Relaxed point defects in HgCd5O6 (C2/m)

Each is one defect in a periodic cell, named by the atoms that it adds and removes. Nearby atoms may have rearranged, and its site needn't be the most stable one. Unless it was free, the lattice is the bulk crystal's, which may come from another functional.

N in place of one O atom (Cd25Hg5NO29, charge +1), loosely relaxed in r2SCAN:
60
Lattice="-7.7732 0 5.4543 -6.7416 5.0148 -5.4688 -6.7416 -5.0148 -5.4688" pbc="T T T"
Cd -11.561 0.004 -8.231
O -13.425 0.132 -6.933
O -10.701 1.79 -6.921
O -10.596 -1.672 -6.849
Cd -9.634 -3.319 -5.472
Cd -12.561 -1.732 -5.491
Cd -6.742 -1.674 -5.469
Hg -15.442 -0.06 -5.515
Hg -9.627 -0.026 -5.506
Cd -9.609 3.279 -5.514
Cd -12.477 1.581 -5.421
O -14.454 1.499 -4.171
O -8.616 1.622 -4.2
O -5.764 3.319 -4.151
O -11.543 -3.352 -4.149
O -5.765 -3.306 -4.116
O -14.452 -1.733 -4.068
O -11.614 -0.113 -4.104
O -17.472 -0.036 -4.08
O -11.407 3.084 -4.078
O -8.744 4.962 -4.149
O -8.565 -1.753 -3.991
O -5.844 -0.055 -3.969
Cd -4.745 -1.681 -2.858
Cd -7.739 -3.447 -2.819
Cd -16.42 -1.688 -2.789
Cd -10.611 -1.697 -2.8
Cd -16.409 1.601 -2.775
Cd -4.847 1.717 -2.773
Cd -13.443 3.214 -2.771
Cd -7.741 3.403 -2.836
Cd -13.441 -3.288 -2.713
Cd -13.506 -0.056 -2.75
Cd -7.714 0.063 -2.746
Cd -10.579 1.568 -2.745
O -9.715 -3.34 -1.486
O -9.554 0.004 -1.475
O -6.835 1.876 -1.5
O -15.497 3.295 -1.495
O -15.531 -3.299 -1.403
O -15.408 -0.024 -1.423
O -3.866 0.054 -1.422
O -12.602 1.678 -1.388
O -9.717 3.384 -1.422
O -12.533 -1.662 -1.322
Hg -5.701 -0.195 -0.297
Cd -8.834 -1.852 -0.129
Cd -14.489 1.652 -0.053
Cd -8.751 1.781 -0.13
Cd -11.615 -3.405 -0.035
Hg -11.574 -0.006 -0.014
Cd -11.633 3.352 -0.05
N -7.341 -0.693 0.894
O -10.689 1.664 1.329
O -10.577 -1.764 1.363
O -7.947 0.439 1.403
Cd -3.947 -0.058 2.611
Cd -9.727 -0.011 2.726
O -5.796 0.006 3.994
Hg -7.769 -0.013 5.362

N in place of one O atom (Cd25Hg5NO29, atomic moments summing to 0.8 μB), loosely relaxed in r2SCAN:
60
Lattice="-7.7732 0 5.4543 -6.7416 5.0148 -5.4688 -6.7416 -5.0148 -5.4688" pbc="T T T"
Cd -11.547 -0.007 -8.217
O -10.603 -1.697 -6.902
O -10.629 1.682 -6.887
N -13.561 0.003 -6.818
Cd -9.642 -3.342 -5.491
Cd -12.539 -1.664 -5.484
Hg -15.425 -0.006 -5.513
Hg -9.626 -0.001 -5.482
Cd -12.548 1.669 -5.466
Cd -9.644 3.339 -5.491
O -11.568 -3.292 -4.154
O -17.324 0.004 -4.174
O -5.716 -3.331 -4.08
O -14.446 -1.756 -4.06
O -8.626 -1.729 -4.098
O -11.593 -0.001 -4.063
O -5.837 0.004 -4.068
O -8.626 1.731 -4.094
O -11.564 3.295 -4.141
O -5.719 3.336 -4.11
O -14.443 1.759 -4.041
Cd -10.616 -5.009 -2.755
Cd -16.41 -1.667 -2.76
Cd -10.632 -1.647 -2.761
Cd -13.538 0.001 -2.757
Cd -7.722 -0.001 -2.751
Cd -10.626 1.648 -2.76
Cd -16.418 1.661 -2.762
Cd -4.807 1.656 -2.757
Cd -7.728 3.363 -2.76
Cd -13.518 -3.372 -2.748
Cd -7.741 -3.356 -2.749
Cd -4.808 -1.653 -2.749
Cd -13.52 3.372 -2.742
O -15.488 -3.327 -1.381
O -9.749 -3.238 -1.436
O -12.62 -1.696 -1.401
O -6.77 -1.716 -1.396
O -15.44 -0.004 -1.416
O -9.586 0.001 -1.423
O -3.806 -0.001 -1.429
O -12.596 1.695 -1.395
O -6.771 1.715 -1.406
O -9.721 3.249 -1.433
O -15.504 3.303 -1.388
Cd -11.602 -3.335 -0.035
Cd -14.501 -1.677 -0.02
Cd -8.709 -1.684 -0.014
Hg -11.596 -0.004 -0.03
Hg -5.805 0 -0.017
Cd -14.502 1.673 -0.026
Cd -8.707 1.671 -0.015
Cd -11.594 3.337 -0.034
O -10.63 -1.704 1.365
O -7.808 0 1.38
O -2.027 0 1.386
O -10.624 1.71 1.368
Cd -9.685 -0.003 2.712
O -5.753 -0.002 4.012
Hg -7.772 -0.002 5.451

N in place of one O atom (Cd25Hg5NO29, charge -1), loosely relaxed in r2SCAN:
60
Lattice="-7.7732 0 5.4543 -6.7416 5.0148 -5.4688 -6.7416 -5.0148 -5.4688" pbc="T T T"
Cd -11.558 -0.004 -8.23
O -10.618 -1.694 -6.863
O -13.426 0.107 -6.933
O -10.689 1.772 -6.915
Cd -9.643 -3.315 -5.478
Cd -12.564 -1.726 -5.501
Hg -15.447 -0.068 -5.522
Hg -9.628 -0.021 -5.507
Cd -9.599 3.283 -5.516
Cd -12.491 1.586 -5.435
O -14.444 1.493 -4.157
O -8.596 1.654 -4.171
O -5.766 3.325 -4.156
O -11.547 -3.328 -4.143
O -5.763 -3.3 -4.1
O -14.445 -1.715 -4.078
O -11.619 -0.099 -4.107
O -17.471 -0.012 -4.081
O -11.402 3.093 -4.101
O -8.574 -1.742 -4.008
O -5.831 -0.043 -4.001
Cd -4.75 -1.683 -2.851
Cd -7.734 -3.432 -2.812
Cd -16.417 -1.678 -2.782
Cd -10.613 -1.691 -2.797
Cd -7.704 0.046 -2.759
Cd -16.399 1.599 -2.777
Cd -10.581 1.569 -2.751
Cd -4.843 1.711 -2.781
Cd -13.45 3.214 -2.75
Cd -7.735 3.402 -2.835
Cd -13.447 -3.299 -2.725
Cd -13.504 -0.064 -2.745
O -9.717 -3.34 -1.485
O -9.556 -0.013 -1.484
O -6.828 1.852 -1.504
O -15.505 3.281 -1.486
O -15.536 -3.303 -1.393
O -15.406 -0.028 -1.417
O -3.862 0.028 -1.419
O -12.589 1.671 -1.393
O -9.727 3.358 -1.442
O -12.55 -1.705 -1.342
Hg -5.724 -0.191 -0.292
Cd -8.816 -1.866 -0.126
Cd -8.747 1.786 -0.144
Cd -11.615 -3.402 -0.037
Cd -14.513 -1.681 -0.018
Hg -11.553 -0.004 -0.016
Cd -14.485 1.648 -0.047
Cd -11.625 3.351 -0.042
N -7.346 -0.702 0.935
O -2.019 -0.026 1.332
O -10.577 -1.756 1.362
O -7.989 0.464 1.42
O -10.686 1.72 1.354
Cd -3.948 -0.057 2.601
Cd -9.738 -0.009 2.733
O -5.767 -0.007 3.993
Hg -7.766 -0.008 5.363

N in place of one O atom (Cd25Hg5NO29, charge +3, atomic moments summing to 1.6 μB), loosely relaxed in r2SCAN:
60
Lattice="-7.7732 0 5.4543 -6.7416 5.0148 -5.4688 -6.7416 -5.0148 -5.4688" pbc="T T T"
Cd -11.578 -0.052 -8.227
O -10.642 1.849 -6.966
O -13.377 -0.059 -6.869
O -10.537 -1.627 -6.702
Cd -12.082 1.356 -5.459
Cd -9.633 3.375 -5.511
Cd -9.614 -3.362 -5.419
Cd -12.546 -1.72 -5.442
Cd -6.761 -1.713 -5.416
Hg -9.535 -0.106 -5.442
Hg -15.45 0.031 -5.446
O -14.019 2.445 -5.311
O -14.551 -1.555 -4.176
O -8.77 1.594 -4.237
O -11.606 3.368 -4.177
O -5.815 -3.376 -4.077
O -8.759 4.946 -4.066
O -11.61 -3.268 -3.973
O -17.495 -0.107 -4.031
O -5.925 -0.092 -3.958
O -5.801 3.188 -4.022
O -8.614 -1.845 -3.947
O -11.709 -0.089 -3.899
Cd -16.46 -1.676 -2.762
Cd -4.798 -1.626 -2.794
Cd -7.766 0.045 -2.78
Cd -13.535 3.483 -2.798
Cd -7.726 -3.517 -2.723
Cd -13.538 -3.323 -2.712
Cd -10.58 -1.708 -2.7
Cd -13.505 -0.071 -2.657
Cd -4.823 1.648 -2.702
Cd -10.674 1.693 -2.739
Cd -7.725 3.302 -2.724
Cd -10.625 4.992 -2.714
Cd -16.484 1.581 -2.644
O -15.458 -3.203 -1.46
O -15.344 0.06 -1.488
O -9.575 0.057 -1.534
O -12.685 1.827 -1.547
O -9.658 3.258 -1.452
O -12.509 -4.977 -1.403
O -3.782 0.087 -1.414
O -15.446 3.347 -1.419
O -6.737 1.6 -1.305
O -9.63 -3.415 -1.233
O -12.486 -1.623 -1.217
N -6.986 -1.966 -0.952
Cd -11.641 3.344 -0.056
Cd -9.188 -1.39 0.034
Hg -5.755 0.033 0.038
Hg -11.74 0.084 -0.014
Cd -14.505 1.694 -0.039
Cd -8.72 1.711 -0.02
Hg -14.513 4.996 -0.015
Cd -11.641 -3.412 0.057
O -10.736 1.597 1.245
O -7.875 0.05 1.402
O -10.618 -1.888 1.537
Cd -9.693 0.034 2.77

N in place of one O atom (Cd25Hg5NO29, charge +2, atomic moments summing to 0.8 μB), loosely relaxed in r2SCAN:
60
Lattice="-7.7732 0 5.4543 -6.7416 5.0148 -5.4688 -6.7416 -5.0148 -5.4688" pbc="T T T"
Cd -11.555 0.007 -8.234
O -13.431 0.133 -6.93
O -10.7 1.813 -6.923
O -10.588 -1.656 -6.847
Cd -9.622 -3.307 -5.469
Cd -12.549 -1.723 -5.496
Hg -15.441 -0.066 -5.52
Hg -9.623 -0.029 -5.513
Cd -9.62 3.28 -5.509
Cd -12.463 1.562 -5.427
O -11.554 -3.356 -4.155
O -14.457 1.581 -4.201
O -8.654 1.619 -4.197
O -5.758 3.32 -4.163
O -8.75 4.949 -4.161
O -5.756 -3.307 -4.115
O -14.45 -1.724 -4.083
O -11.608 -0.108 -4.074
O -17.457 -0.01 -4.093
O -11.481 3.101 -4.068
O -8.557 -1.764 -3.986
O -5.838 -0.043 -3.968
Cd -4.749 -1.676 -2.868
Cd -7.734 -3.463 -2.833
Cd -16.414 -1.671 -2.784
Cd -10.596 -1.701 -2.795
Cd -13.507 -0.046 -2.758
Cd -7.707 0.069 -2.771
Cd -16.418 1.607 -2.768
Cd -4.832 1.735 -2.789
Cd -7.732 3.395 -2.841
Cd -13.428 -3.243 -2.69
Cd -10.573 1.55 -2.74
Cd -13.443 3.181 -2.724
O -9.707 -3.366 -1.488
O -6.827 1.87 -1.5
O -15.481 3.29 -1.509
O -9.74 3.362 -1.456
O -15.508 -3.306 -1.415
O -9.467 -0.055 -1.406
O -15.39 -0.014 -1.43
O -3.872 0.065 -1.414
O -12.567 1.636 -1.369
O -12.517 -1.673 -1.322
Hg -5.67 -0.14 -0.303
Cd -8.749 1.822 -0.153
Cd -8.871 -1.894 -0.092
Cd -11.62 -3.413 -0.042
Cd -14.506 -1.668 -0.014
Hg -11.559 -0.002 -0.005
Cd -14.493 1.651 -0.044
Cd -11.622 3.356 -0.043
N -7.315 -0.638 0.902
O -10.635 1.676 1.343
O -10.574 -1.717 1.369
O -7.913 0.438 1.388
Cd -3.946 -0.056 2.607
Cd -9.736 -0.004 2.755
O -5.818 -0.012 3.958
Hg -7.766 -0.014 5.368

Na in place of one Cd atom (Cd24Hg5NaO30, charge +1), loosely relaxed in r2SCAN:
60
Lattice="-7.7732 0 5.4543 -6.7416 5.0148 -5.4688 -6.7416 -5.0148 -5.4688" pbc="T T T"
Cd -11.617 0.039 -8.144
O -10.62 -1.77 -6.926
O -13.433 -0.191 -6.815
O -10.559 1.636 -6.758
Cd -12.581 1.603 -5.556
Hg -15.461 -0.009 -5.489
Hg -9.66 0.028 -5.485
Cd -9.598 3.331 -5.474
Hg -6.754 -4.976 -5.415
Cd -9.657 -3.327 -5.432
Cd -12.521 -1.698 -5.436
Cd -6.748 -1.618 -5.386
O -11.709 3.392 -4.283
O -8.765 -1.565 -4.214
O -14.437 1.774 -4.2
O -5.846 3.493 -4.174
O -14.549 -1.703 -4.083
O -17.578 0.067 -4.051
O -5.812 0.121 -4.076
O -11.585 -3.214 -4.036
O -11.692 0.047 -3.985
O -8.622 1.763 -3.998
O -6.085 -2.934 -3.394
Cd -7.701 -0.045 -2.791
Cd -16.406 1.625 -2.775
Cd -10.612 1.649 -2.767
Cd -4.815 1.701 -2.757
Na -8.05 -3.553 -2.729
Cd -13.52 -3.335 -2.735
Cd -16.455 -1.645 -2.731
Cd -10.613 -1.647 -2.709
Cd -4.514 -1.445 -2.737
Cd -13.532 0.004 -2.746
Cd -13.547 3.359 -2.746
Cd -7.752 3.388 -2.724
O -6.535 -2.148 -2.089
O -15.361 -0.03 -1.482
O -12.481 5.006 -1.454
O -9.502 -0.083 -1.408
O -3.652 0.068 -1.416
O -12.549 1.736 -1.408
O -15.488 3.229 -1.444
O -9.698 3.244 -1.41
O -9.723 -3.322 -1.305
O -12.623 -1.745 -1.263
O -6.685 1.473 -1.292
O -15.348 -3.385 -1.21
Hg -11.582 0.042 -0.051
Cd -11.589 -3.361 -0.045
Cd -8.733 -1.679 0.01
Hg -5.813 -0.039 -0.031
Cd -14.53 1.688 -0.041
Cd -8.708 1.662 -0.011
Cd -11.603 3.367 -0.022
O -10.618 -1.734 1.325
O -2.148 -0.06 1.374
O -7.848 0.024 1.421
O -10.641 1.742 1.366
Cd -9.614 0.042 2.746
Cd -3.913 0 2.717

One interstitial Cu atom (Cd20CuHg4O24), relaxed in r2SCAN with the lattice free:
49
Lattice="-4.8306 -5.0668 5.4892 -9.6652 -0.001 10.9729 -2.0123 0.0025 -11.1223" pbc="T T T"
O -4.931 -1.752 -7.058
O -2.918 -1.854 -4.281
O -5.834 -3.109 -4.176
Cd -7.812 -3.33 -2.853
Cd -4.85 -1.636 -2.806
O -9.763 -3.282 -1.572
O -6.735 -5.049 -1.542
O -6.804 -1.68 -1.498
Hg -8.84 -5.05 -0.272
Cd -11.665 -3.396 -0.157
Cd -8.732 -1.659 -0.163
Cd -5.8 -3.308 -0.116
Cd -2.891 -1.662 -0.012
O -7.751 -3.181 1.204
O -10.678 -5.05 1.268
O -10.663 -1.923 1.313
O -4.817 -1.706 1.321
Cd -7.1 -5.049 2.135
Cd -12.592 -5.051 2.593
Cd -12.646 -1.705 2.633
Cd -9.684 -3.401 2.681
Cd -3.86 -3.399 2.697
Cd -6.775 -1.649 2.659
O -14.469 -5.051 3.911
O -8.588 -5.051 3.923
O -11.639 -3.352 3.987
O -5.801 -3.226 4.082
O -8.703 -1.755 4.063
Cu -5.776 -5.054 4.16
Cd -13.564 -3.375 5.324
Hg -10.656 -5.052 5.416
Cd -10.634 -1.73 5.371
Cd -7.723 -3.377 5.475
Cd -4.822 -1.642 5.476
Hg -16.043 -5.051 5.974
O -12.739 -5.052 6.84
O -9.651 -3.337 6.805
O -6.806 -5.053 6.92
O -6.743 -1.708 6.866
Cd -11.609 -3.389 8.147
Cd -8.707 -5.053 8.178
Cd -8.693 -1.641 8.183
Cd -14.399 -5.055 8.351
O -10.578 -5.053 9.504
O -13.535 -3.283 9.549
O -10.631 -1.817 9.57
Hg -12.537 -5.053 10.97
O -14.616 -5.054 12.293
O -11.574 -3.333 12.352

One interstitial Al atom (AlCd30Hg6O36), relaxed in r2SCAN with the lattice free:
73
Lattice="8.8413 5.1316 0.0203 8.8232 -5.0954 -0.2263 10.0202 -0.2493 -11.1883" pbc="T T T"
Hg 27.635 -0.213 -11.39
Cd 15.933 -3.48 -11.188
Hg 15.963 -0.288 -11.221
Cd 12.823 1.366 -11.132
Cd 23.967 -1.147 -10.532
O 16.747 2.228 -10.397
O 16.889 -1.743 -9.969
O 19.687 3.343 -9.977
O 19.71 -3.462 -9.882
O 13.754 -0.259 -9.801
O 19.628 -0.025 -9.84
O 22.834 1.75 -9.724
O 25.525 0.126 -9.64
O 13.628 2.702 -9.539
Cd 20.717 -1.8 -8.568
Cd 20.76 1.57 -8.559
Cd 17.868 -3.489 -8.496
Cd 17.888 -0.146 -8.483
Cd 17.775 3.324 -8.504
Cd 14.829 -1.755 -8.424
Cd 11.908 -0.157 -8.441
Cd 14.808 1.427 -8.314
Cd 23.699 0.181 -8.186
O 16.031 -0.085 -7.278
O 12.757 -1.982 -7.188
O 18.814 -1.871 -7.212
O 21.737 -0.165 -7.225
O 18.722 1.653 -7.201
O 10.068 -0.181 -7.09
O 15.802 3.232 -7.116
O 15.865 -3.351 -7.03
O 12.922 1.416 -6.824
Cd 10.904 -1.863 -5.767
Cd 16.864 -1.734 -5.778
Hg 19.767 -0.04 -5.808
Cd 13.797 -3.45 -5.737
Hg 8.07 -0.179 -5.704
Cd 16.8 1.64 -5.73
Hg 13.829 -0.159 -5.628
Cd 10.958 1.571 -5.616
Cd 13.877 3.271 -5.626
O 14.82 -1.725 -4.488
O 8.978 -1.873 -4.365
O 11.942 -3.373 -4.348
O 5.854 -0.133 -4.263
O 17.691 -0.028 -4.324
O 9.084 1.655 -4.328
O 11.917 3.347 -4.297
O 14.91 1.739 -4.187
O 11.853 0.01 -4.034
Cd 7.151 1.33 -3.218
Cd 9.918 -3.538 -3.017
Cd 15.798 -0.034 -3.04
Cd 6.973 -1.828 -2.883
Cd 12.748 -1.79 -2.927
Cd 4.038 -0.123 -2.873
Cd 9.94 -0.135 -2.917
Cd 12.803 1.712 -2.914
Cd 9.937 3.417 -2.927
O 7.906 2.907 -1.783
O 8.088 -0.242 -1.672
O 4.959 -1.969 -1.57
O 10.787 -1.987 -1.648
O 14.316 -0.871 -1.567
O 2.231 -0.032 -1.539
O 5.319 1.438 -1.496
O 10.788 1.953 -1.542
O 7.827 -3.628 -1.425
Al 6.387 2.754 -0.93
Hg 11.73 0.229 -0.308
Cd 8.931 -1.677 -0.154
Cd 8.973 1.732 -0.154
Cd 2.994 -1.66 -0.095
